Relaxed structures: F-43m CdS(100) on F-43m InP(100)

2 cells of CdS(100) on 2 of InP(100), with [001] along [001]; the film is strained by +0.4% and +0.4% in the plane and −0.6% along its normal. The learned potential PET-MAD placed the film on the substrate, for up to three pairs of terminations. DFT then relaxed up to 6 Å on each side of the interface, with the rest of the substrate held and the rest of the film rigid, and the same atoms of each slab alone.

The interface (16 Cd, 16 In, 16 P and 16 S atoms), relaxed in r2SCAN+rVV10:
64
Lattice="4.162 4.162 0 -4.162 4.162 0 0 0 57.6" pbc="T T F"
In -0.001 0.005 6.614
P 0.001 2.387 6.822
P 0.001 5.946 6.819
In -2.08 6.242 8.374
In 2.078 6.242 8.376
P -2.088 4.161 9.863
P 2.088 4.16 9.863
In 0 0 11.326
In 0 4.162 11.326
P 0 2.081 12.798
P 0 6.243 12.798
In -2.081 2.081 14.269
In 2.081 2.081 14.269
P -2.081 4.162 15.741
P 2.081 4.162 15.741
In 0 0 17.212
In 0 4.162 17.212
P 0 2.081 18.684
P 0 6.243 18.684
In -2.081 2.081 20.155
In 2.081 2.081 20.155
P -2.081 4.162 21.627
P 2.081 4.162 21.627
In 0 0 23.098
In 0 4.162 23.098
P 0 2.076 24.566
P 0 6.248 24.566
In 2.081 2.081 26.034
In 2.081 6.242 26.034
P -2.097 4.161 27.504
P 2.095 4.161 27.504
In -0.001 4.16 28.846
Cd -0.001 8.321 28.915
S -0.002 2.135 30.41
S -0.001 6.184 30.41
Cd -2.083 6.238 31.851
Cd 2.08 6.238 31.852
S -2.09 4.157 33.303
S 2.085 4.157 33.303
Cd -0.003 4.157 34.749
Cd -0.003 8.319 34.749
S -0.003 2.075 36.206
S -0.003 6.238 36.206
Cd -2.084 6.237 37.662
Cd 2.078 6.237 37.662
S -2.084 4.157 39.119
S 2.078 4.157 39.119
Cd -0.003 4.157 40.575
Cd -0.003 8.319 40.575
S -0.003 2.075 42.032
S -0.003 6.238 42.032
Cd -2.084 6.237 43.488
Cd 2.078 6.237 43.488
S -2.084 4.157 44.945
S 2.078 4.157 44.945
Cd -0.003 4.157 46.402
Cd -0.003 8.319 46.402
S 0.004 2.088 47.842
S 0.006 6.225 47.842
Cd -2.077 2.078 49.321
Cd -2.078 6.232 49.315
S -2.314 4.157 50.803
S 2.338 4.153 50.793
Cd 0.013 4.154 50.989

The strained slab of F-43m CdS(100) alone (16 Cd and 16 S atoms), relaxed in r2SCAN+rVV10:
32
Lattice="4.162 4.162 0 -4.162 4.162 0 0 0 34.56" pbc="T T F"
Cd 4.154 4.166 6.865
S -0.009 2.329 7.062
S -0.005 6 7.051
Cd -2.084 6.237 8.534
Cd 2.07 6.236 8.539
S -2.099 4.157 10.013
S 2.087 4.155 10.013
Cd -0.006 4.149 11.454
Cd -0.006 8.311 11.454
S -0.006 2.068 12.911
S -0.006 6.23 12.911
Cd -2.087 6.23 14.368
Cd 2.075 6.23 14.368
S -2.087 4.149 15.824
S 2.075 4.149 15.824
Cd -0.006 4.149 17.281
Cd -0.006 8.311 17.281
S -0.006 2.068 18.737
S -0.006 6.23 18.737
Cd -2.087 6.23 20.194
Cd 2.075 6.23 20.194
S -2.087 4.149 21.651
S 2.075 4.149 21.651
Cd -0.006 4.149 23.107
Cd -0.006 8.311 23.107
S 0.001 2.08 24.548
S 0.003 6.217 24.548
Cd -2.08 6.225 26.021
Cd 2.082 6.233 26.026
S -2.317 4.149 27.509
S 2.336 4.145 27.498
Cd 0.011 4.147 27.695

The interface (16 Cd, 16 In, 16 P and 16 S atoms), relaxed in r2SCAN+rVV10:
64
Lattice="4.162 4.162 0 -4.162 4.162 0 0 0 60.48" pbc="T T F"
P 0.004 6.188 6.56
In -1.606 6.25 8.383
In 1.603 6.253 8.393
P -2.086 4.17 9.794
P 2.081 4.167 9.791
In -0.003 0.025 11.289
In -0.002 4.137 11.285
P 0 2.081 12.754
P 0 6.243 12.754
In -2.081 2.081 14.225
In 2.081 2.081 14.225
P -2.081 4.162 15.697
P 2.081 4.162 15.697
In 0 0 17.168
In 0 4.162 17.168
P 0 2.081 18.64
P 0 6.243 18.64
In -2.081 2.081 20.111
In 2.081 2.081 20.111
P -2.081 4.162 21.583
P 2.081 4.162 21.583
In 0 0 23.054
In 0 4.162 23.054
P 0 2.081 24.526
P 0 6.243 24.526
In -2.081 2.081 25.994
In 2.081 2.081 25.994
P -2.081 4.162 27.461
P 2.081 4.162 27.462
In 0 0.063 28.926
In 0 4.098 28.925
S 0 6.242 30.347
P 0 2.08 30.416
Cd -2.042 2.078 31.868
Cd 2.042 2.078 31.868
S -2.082 4.159 33.329
S 2.08 4.159 33.329
Cd -0.001 4.153 34.78
Cd -0.001 8.32 34.78
S -0.001 2.075 36.228
S -0.001 6.237 36.228
Cd -2.082 6.237 37.685
Cd 2.08 6.237 37.685
S -2.082 4.156 39.141
S 2.08 4.156 39.141
Cd -0.001 4.156 40.598
Cd -0.001 8.318 40.598
S -0.001 2.075 42.054
S -0.001 6.237 42.054
Cd -2.082 6.237 43.511
Cd 2.08 6.237 43.511
S -2.082 4.156 44.968
S 2.08 4.156 44.968
Cd -0.001 4.156 46.424
Cd -0.001 8.318 46.424
S -0.001 2.075 47.881
S -0.001 6.237 47.881
Cd -2.064 6.237 49.325
Cd 2.058 6.242 49.329
S -2.074 4.16 50.792
S 2.088 4.157 50.786
Cd 0.006 0.466 52.179
Cd 0.012 3.684 52.18
S -0.016 2.077 53.932

The strained slab of F-43m CdS(100) alone (16 Cd and 16 S atoms), relaxed in r2SCAN+rVV10:
32
Lattice="4.162 4.162 0 -4.162 4.162 0 0 0 38.4" pbc="T T F"
S -0.003 6.107 7.323
Cd -1.611 6.275 9.07
Cd 1.604 6.274 9.072
S -2.089 4.175 10.464
S 2.084 4.174 10.464
Cd -0.002 0.006 11.932
Cd -0.003 4.127 11.921
S -0.004 2.07 13.373
S -0.004 6.232 13.373
Cd -2.085 6.232 14.829
Cd 2.077 6.232 14.829
S -2.085 4.151 16.286
S 2.077 4.151 16.286
Cd -0.004 4.151 17.742
Cd -0.004 8.313 17.742
S -0.004 2.07 19.199
S -0.004 6.232 19.199
Cd -2.085 6.232 20.656
Cd 2.077 6.232 20.656
S -2.085 4.151 22.112
S 2.077 4.151 22.112
Cd -0.004 4.151 23.569
Cd -0.004 8.313 23.569
S -0.004 2.07 25.026
S -0.004 6.232 25.026
Cd -2.067 6.232 26.47
Cd 2.055 6.237 26.473
S -2.077 4.155 27.936
S 2.085 4.152 27.931
Cd 0.003 0.461 29.324
Cd 0.009 3.679 29.325
S -0.019 2.072 31.077

The interface (16 Cd, 16 In, 16 P and 16 S atoms), relaxed in r2SCAN+rVV10:
64
Lattice="4.162 4.162 0 -4.162 4.162 0 0 0 60.48" pbc="T T F"
In -0.001 0.005 7.286
P 0.001 2.387 7.493
P 0.001 5.946 7.491
In -2.08 6.242 9.046
In 2.078 6.242 9.047
P -2.088 4.161 10.534
P 2.088 4.16 10.535
In 0 0 11.998
In 0 4.162 11.998
P 0 2.081 13.47
P 0 6.243 13.47
In -2.081 2.081 14.941
In 2.081 2.081 14.941
P -2.081 4.162 16.413
P 2.081 4.162 16.413
In 0 0 17.884
In 0 4.162 17.884
P 0 2.081 19.356
P 0 6.243 19.356
In -2.081 2.081 20.827
In 2.081 2.081 20.827
P -2.081 4.162 22.299
P 2.081 4.162 22.299
In 0 0 23.77
In 0 4.162 23.77
P 0.027 6.228 25.202
P -0.08 2.104 25.28
In -2.069 6.235 26.604
In 1.98 6.151 26.828
P 2.488 4.054 28.163
P -1.913 4.21 28.16
In 0.361 3.717 29.408
S -2.917 5.058 29.854
Cd 3.11 4.248 30.796
Cd -0.952 4.423 31.638
S -1.337 2.073 32.57
S -1.269 6.665 32.69
Cd 0.731 2.261 34.044
Cd 0.829 6.43 34.097
S -3.369 4.348 35.528
S 0.793 4.348 35.528
Cd -1.288 4.348 36.984
Cd 2.874 4.348 36.984
S -1.288 2.267 38.441
S -1.288 6.429 38.441
Cd 0.793 2.267 39.898
Cd 0.793 6.429 39.898
S -3.369 4.348 41.354
S 0.793 4.348 41.354
Cd -1.288 4.348 42.811
Cd 2.874 4.348 42.811
S -1.288 2.267 44.267
S -1.288 6.429 44.267
Cd 0.793 2.267 45.724
Cd 0.793 6.429 45.724
S -3.369 4.348 47.181
S 0.793 4.348 47.181
Cd 2.892 4.348 48.625
Cd -1.31 4.353 48.628
S -1.28 2.268 50.086
S -1.28 6.433 50.091
Cd 0.8 2.739 51.479
Cd 0.806 5.957 51.48
S 0.778 4.35 53.232
